Relaxed crystal structures

Hf2Sb3Te (Cm), relaxed in r2SCAN+rVV10:
{"group": "Cm", "cell": {"a": 10.488, "b": 3.707, "c": 8.656, "beta": 118.8}, "sites": [["Hf", "2a", 0, 0, 0], ["Hf", "2a", 0.3082, 0, 0.3761], ["Sb", "2a", 0.0052, 0, 0.6571], ["Sb", "2a", 0.3012, 0, 0.7198], ["Sb", "2a", 0.747, 0, 0.0727], ["Te", "2a", 0.5609, 0, 0.299]]}

Ni2SbTe (P-6m2), relaxed in r2SCAN+rVV10:
{"group": "P-6m2", "cell": {"a": 3.951, "c": 5.173}, "sites": [["Ni", "2g", 0, 0, 0.2467], ["Sb", "1c", "1/3", "2/3", 0], ["Te", "1f", "2/3", "1/3", 0.5]]}

In2SbTe (P4/mmm), relaxed in r2SCAN+rVV10:
{"group": "P4/mmm", "cell": {"a": 4.324, "c": 6.101}, "sites": [["In", "1c", 0.5, 0.5, 0], ["In", "1b", 0, 0, 0.5], ["Sb", "1a", 0, 0, 0], ["Te", "1d", 0.5, 0.5, 0.5]]}

SbTe (Fm-3m), relaxed in r2SCAN+rVV10:
{"group": "Fm-3m", "cell": {"a": 6.267}, "sites": [["Sb", "4a", 0, 0, 0], ["Te", "4b", 0.5, 0.5, 0.5]]}

Pt2SbTe (P-6m2), relaxed in r2SCAN+rVV10:
{"group": "P-6m2", "cell": {"a": 4.194, "c": 5.568}, "sites": [["Pt", "2g", 0, 0, 0.2463], ["Sb", "1c", "1/3", "2/3", 0], ["Te", "1f", "2/3", "1/3", 0.5]]}

CaSbTe2 (P4/mmm), relaxed in r2SCAN+rVV10:
{"group": "P4/mmm", "cell": {"a": 4.462, "c": 6.36}, "sites": [["Sb", "1a", 0, 0, 0], ["Ca", "1d", 0.5, 0.5, 0.5], ["Te", "1c", 0.5, 0.5, 0], ["Te", "1b", 0, 0, 0.5]]}

CaSbTe2 (P4/mmm), relaxed in PBEsol:
{"group": "P4/mmm", "cell": {"a": 4.431, "c": 6.315}, "sites": [["Sb", "1a", 0, 0, 0], ["Ca", "1d", 0.5, 0.5, 0.5], ["Te", "1c", 0.5, 0.5, 0], ["Te", "1b", 0, 0, 0.5]]}

ThSbTe2 (Cmcm), relaxed in PBEsol:
{"group": "Cmcm", "cell": {"a": 4.325, "b": 25.46, "c": 4.398}, "sites": [["Th", "4c", 0, 0.1657, 0.25], ["Te", "4c", 0, 0.2952, 0.25], ["Te", "4c", 0, 0.9277, 0.25], ["Sb", "4c", 0, 0.5695, 0.25]]}

SrSbTe2 (P4/mmm), relaxed in r2SCAN+rVV10:
{"group": "P4/mmm", "cell": {"a": 4.573, "c": 6.521}, "sites": [["Sb", "1a", 0, 0, 0], ["Sr", "1d", 0.5, 0.5, 0.5], ["Te", "1c", 0.5, 0.5, 0], ["Te", "1b", 0, 0, 0.5]]}
